Relaxed structures: Fm-3m SrF2(111) on C2/m Y2Si2O7(110)

6 cells of SrF2(111) on 3 of Y2Si2O7(110), with [10-1] along [1-1-2]; the film is strained by −3.8% and −4.8% in the plane and +4.2% along its normal. The learned potential PET-MAD placed the film on the substrate, for up to three pairs of terminations. DFT then relaxed up to 6 Å on each side of the interface, with the rest of the substrate held and the rest of the film rigid, and the same atoms of each slab alone.

The interface (72 F, 84 O, 24 Si, 36 Sr and 24 Y atoms), relaxed in r2SCAN+rVV10:
240
Lattice="-5.4169 5.6056 0 -8.7362 -5.6056 0 0 0 56" pbc="T T F"
O -9.128 -2.878 7.384
O -9.827 2.728 7.384
O -5.109 2.728 7.384
O -11.315 0.401 7.645
O -6.598 0.401 7.645
O -1.88 0.401 7.645
Y -12.317 -1.481 7.996
Y -7.6 -1.481 7.996
Y -2.882 -1.481 7.996
Si -9.954 -3.903 8.328
Si -10.653 1.703 8.328
Si -5.935 1.703 8.328
O -11.086 -2.922 9.055
O -6.369 -2.922 9.055
O -7.068 2.684 9.055
O -9.001 -4.424 9.585
O -9.7 1.182 9.585
O -4.983 1.182 9.585
O -13.012 -1.078 9.997
O -8.294 -1.078 9.997
O -3.577 -1.078 9.997
Si -13.89 0.114 10.704
Si -9.172 0.114 10.704
Si -4.455 0.114 10.704
Y -11.562 -2.514 11.198
Y -6.844 -2.514 11.198
Y -7.544 3.091 11.198
O -10.412 -0.574 11.497
O -5.694 -0.574 11.497
O -0.977 -0.574 11.497
O -7.557 -4.586 11.704
O -8.256 1.02 11.704
O -3.538 1.02 11.704
O -10.114 -3.242 12.849
O -5.396 -3.242 12.849
O -6.095 2.363 12.849
O -7.99 -1.589 12.878
O -3.272 -1.589 12.878
O -3.971 4.017 12.878
Y -11.533 0.287 13.277
Y -6.815 0.287 13.277
Y -2.098 0.287 13.277
Si -9.19 -2.243 13.749
Si -4.472 -2.243 13.749
Si -5.171 3.362 13.749
O -10.114 -1.099 14.458
O -5.396 -1.099 14.458
O -6.095 4.506 14.458
O -8.475 -3.125 14.924
O -9.174 2.48 14.924
O -4.457 2.48 14.924
O -12.253 0.454 15.39
O -7.535 0.454 15.39
O -2.818 0.454 15.39
Si -7.76 -4.007 16.099
Si -8.46 1.598 16.099
Si -3.742 1.598 16.099
Y -10.834 -0.932 16.572
Y -6.116 -0.932 16.572
Y -6.815 4.674 16.572
O -8.96 -4.662 16.97
O -6.836 -3.008 17
O -9.659 0.944 16.97
O -4.942 0.944 16.97
O -7.535 2.597 17
O -2.818 2.597 17
O -9.415 -1.68 18.232
O -4.697 -1.68 18.232
O -5.396 3.926 18.232
O -12.008 -0.026 18.261
O -7.291 -0.026 18.261
O -2.573 -0.026 18.261
Y -10.135 -3.756 18.66
Y -10.834 1.849 18.66
Y -6.116 1.849 18.66
Si -13.208 -0.68 19.133
Si -8.49 -0.68 19.133
Si -3.773 -0.68 19.133
O -8.715 -5.142 19.841
O -9.415 0.463 19.841
O -4.697 0.463 19.841
O -12.493 -1.563 20.308
O -7.776 -1.563 20.308
O -3.058 -1.563 20.308
O -6.137 -3.588 20.774
O -6.836 2.017 20.774
O -2.119 2.017 20.774
Si -11.779 -2.445 21.482
Si -7.061 -2.445 21.482
Si -7.76 3.161 21.482
Y -10.135 0.631 21.955
Y -5.417 0.631 21.955
Y -0.699 0.631 21.955
O -8.261 -3.099 22.354
O -10.855 -1.446 22.383
O -6.137 -1.446 22.383
O -8.96 2.506 22.354
O -4.242 2.506 22.354
O -6.836 4.16 22.383
O -13.362 -0.082 23.442
O -8.704 -0.125 23.599
O -4.014 -0.096 23.573
O -11.257 1.548 23.677
O -6.553 1.515 23.705
O -1.843 1.441 23.832
Y -5.363 3.462 23.95
Y -9.434 -2.206 24.074
Y -4.694 -2.17 24.064
Si -12.468 0.817 24.468
Si -7.775 0.84 24.531
Si -3.135 0.815 24.605
O -7.937 -3.651 25.243
O -8.654 2.039 25.216
O -4.037 2.01 25.266
O -11.809 -0.273 25.491
O -7.174 -0.113 25.724
O -2.716 -0.275 25.785
O -5.757 4.203 25.937
O -9.909 -1.874 26.246
O -5.29 -1.874 26.234
Si -11.034 -0.818 26.836
Si -1.535 -0.735 26.836
Si -6.279 -0.766 26.957
Y -4.978 2.545 27.198
Y -8.554 -3.281 27.326
Y -9.275 2.34 27.306
O -10.368 0.43 27.627
O -12.089 -1.674 27.74
O -5.53 0.456 27.718
O -1.046 0.538 27.684
O -7.331 3.511 27.712
O -7.296 -1.544 27.968
F -4.717 -1.964 28.888
F -7.429 -4.396 29.049
F -9.733 -2.449 29.207
F -8.676 1.518 29.371
F -4.982 2.462 29.446
F -2.329 -0.4 29.938
Sr -8.281 -0.724 30.107
Sr -11.989 -1.619 30.175
Sr -4.509 0.143 30.196
Sr -9.426 -4.498 30.43
Sr -5.577 -3.57 30.391
Sr -7.165 3.052 30.398
F -10.395 -0.131 31.133
F -7.695 -2.804 31.245
F -6.644 0.72 31.152
F -2.869 1.88 31.196
F -5.344 4.582 31.213
F -3.999 -2.041 31.375
F -8.28 -0.696 32.839
F -4.457 0.232 32.827
F -9.37 -4.447 32.879
F -5.585 -3.569 32.88
F -12.037 -1.616 32.865
F -7.122 3.022 32.864
Sr -7.731 -2.878 33.786
Sr -3.912 -1.959 33.795
Sr -10.42 -0.107 33.796
Sr -6.62 0.823 33.755
Sr -2.825 1.78 33.752
Sr -5.483 4.574 33.786
F -9.896 -2.282 34.691
F -6.081 -1.347 34.691
F -2.266 -0.413 34.691
F -12.604 0.521 34.691
F -8.79 1.455 34.691
F -4.975 2.39 34.691
F -7.726 -2.892 36.335
F -3.911 -1.957 36.335
F -10.434 -0.089 36.335
F -6.619 0.845 36.335
F -2.804 1.78 36.335
F -5.513 4.582 36.335
Sr -9.898 -2.275 37.251
Sr -6.083 -1.341 37.251
Sr -2.268 -0.407 37.251
Sr -12.607 0.527 37.251
Sr -8.792 1.461 37.251
Sr -4.977 2.396 37.251
F -9.362 -4.462 38.166
F -5.547 -3.527 38.166
F -12.07 -1.659 38.166
F -8.255 -0.725 38.166
F -4.441 0.21 38.166
F -7.149 3.012 38.166
F -9.9 -2.269 39.81
F -6.085 -1.334 39.81
F -2.27 -0.4 39.81
F -12.608 0.534 39.81
F -8.794 1.468 39.81
F -4.979 2.402 39.81
Sr -9.364 -4.455 40.725
Sr -5.549 -3.521 40.725
Sr -12.073 -1.653 40.725
Sr -8.258 -0.718 40.725
Sr -4.443 0.216 40.725
Sr -7.151 3.019 40.725
F -7.721 -2.904 41.641
F -3.907 -1.97 41.641
F -10.43 -0.102 41.641
F -6.615 0.833 41.641
F -2.8 1.767 41.641
F -5.509 4.57 41.641
F -9.366 -4.449 43.284
F -5.551 -3.514 43.284
F -12.075 -1.646 43.284
F -8.26 -0.712 43.284
F -4.445 0.223 43.284
F -7.153 3.025 43.284
Sr -7.723 -2.898 44.203
Sr -3.908 -1.964 44.203
Sr -10.431 -0.096 44.203
Sr -6.616 0.839 44.203
Sr -2.801 1.773 44.203
Sr -5.51 4.576 44.203
F -9.897 -2.283 45.123
F -6.082 -1.349 45.123
F -2.268 -0.414 45.123
F -12.606 0.52 45.123
F -8.791 1.454 45.123
F -4.976 2.389 45.123
F -7.728 -2.89 46.735
F -3.913 -1.956 46.735
F -10.436 -0.087 46.735
F -6.621 0.847 46.735
F -2.807 1.781 46.735
F -5.515 4.584 46.735
Sr -9.899 -2.273 47.662
Sr -6.084 -1.339 47.662
Sr -2.269 -0.404 47.662
Sr -12.607 0.53 47.662
Sr -8.793 1.464 47.662
Sr -4.978 2.398 47.662
F -9.365 -4.459 48.585
F -5.55 -3.525 48.585
F -12.074 -1.656 48.585
F -8.259 -0.722 48.585
F -4.444 0.212 48.585
F -7.152 3.015 48.585

The strained slab of Fm-3m SrF2(111) alone (72 F and 36 Sr atoms), relaxed in r2SCAN+rVV10:
108
Lattice="-5.4169 5.6056 0 -8.7362 -5.6056 0 0 0 33.6" pbc="T T F"
F -9.894 -2.279 7.205
F -6.08 -1.343 7.203
F -2.265 -0.409 7.205
F -12.603 0.527 7.207
F -8.788 1.458 7.202
F -4.973 2.393 7.204
Sr -9.36 -4.464 8.128
Sr -5.546 -3.53 8.122
Sr -12.069 -1.661 8.128
Sr -8.254 -0.726 8.128
Sr -4.44 0.208 8.126
Sr -7.148 3.011 8.126
F -7.717 -2.913 9.054
F -3.902 -1.979 9.054
F -10.425 -0.109 9.055
F -6.61 0.824 9.054
F -2.796 1.757 9.055
F -5.504 4.561 9.055
F -9.361 -4.454 10.666
F -5.547 -3.52 10.665
F -12.069 -1.651 10.667
F -8.254 -0.716 10.665
F -4.44 0.216 10.665
F -7.149 3.02 10.665
Sr -7.72 -2.905 11.584
Sr -3.906 -1.971 11.584
Sr -10.429 -0.101 11.586
Sr -6.613 0.833 11.585
Sr -2.799 1.767 11.585
Sr -5.507 4.57 11.585
F -9.892 -2.288 12.504
F -6.077 -1.354 12.504
F -2.263 -0.419 12.504
F -12.601 0.515 12.504
F -8.786 1.449 12.504
F -4.971 2.383 12.504
F -7.722 -2.898 14.147
F -3.907 -1.964 14.147
F -10.431 -0.095 14.147
F -6.616 0.839 14.147
F -2.801 1.773 14.147
F -5.509 4.576 14.147
Sr -9.895 -2.282 15.063
Sr -6.08 -1.348 15.063
Sr -2.265 -0.413 15.063
Sr -12.603 0.521 15.063
Sr -8.788 1.455 15.063
Sr -4.973 2.389 15.063
F -9.358 -4.468 15.979
F -5.543 -3.534 15.979
F -12.067 -1.665 15.979
F -8.252 -0.731 15.979
F -4.437 0.203 15.979
F -7.145 3.006 15.979
F -9.896 -2.275 17.622
F -6.082 -1.341 17.622
F -2.267 -0.407 17.622
F -12.605 0.528 17.622
F -8.79 1.462 17.622
F -4.975 2.396 17.622
Sr -9.361 -4.462 18.538
Sr -5.546 -3.528 18.538
Sr -12.069 -1.659 18.538
Sr -8.254 -0.725 18.538
Sr -4.439 0.209 18.538
Sr -7.148 3.012 18.538
F -7.718 -2.911 19.454
F -3.903 -1.977 19.454
F -10.426 -0.108 19.454
F -6.611 0.826 19.454
F -2.797 1.76 19.454
F -5.505 4.563 19.454
F -9.362 -4.455 21.097
F -5.548 -3.521 21.097
F -12.071 -1.652 21.097
F -8.256 -0.718 21.097
F -4.441 0.216 21.097
F -7.15 3.019 21.097
Sr -7.719 -2.905 22.016
Sr -3.904 -1.97 22.016
Sr -10.428 -0.102 22.016
Sr -6.613 0.832 22.016
Sr -2.798 1.766 22.016
Sr -5.506 4.569 22.016
F -9.894 -2.289 22.936
F -6.079 -1.355 22.936
F -2.264 -0.421 22.936
F -12.602 0.514 22.936
F -8.787 1.448 22.936
F -4.972 2.382 22.936
F -7.724 -2.896 24.547
F -3.909 -1.962 24.547
F -10.433 -0.093 24.547
F -6.618 0.841 24.547
F -2.803 1.775 24.547
F -5.511 4.578 24.547
Sr -9.895 -2.279 25.475
Sr -6.08 -1.345 25.475
Sr -2.265 -0.411 25.475
Sr -12.604 0.523 25.475
Sr -8.789 1.458 25.475
Sr -4.974 2.392 25.475
F -9.362 -4.466 26.398
F -5.547 -3.531 26.398
F -12.07 -1.663 26.398
F -8.255 -0.729 26.398
F -4.44 0.206 26.398
F -7.149 3.008 26.398
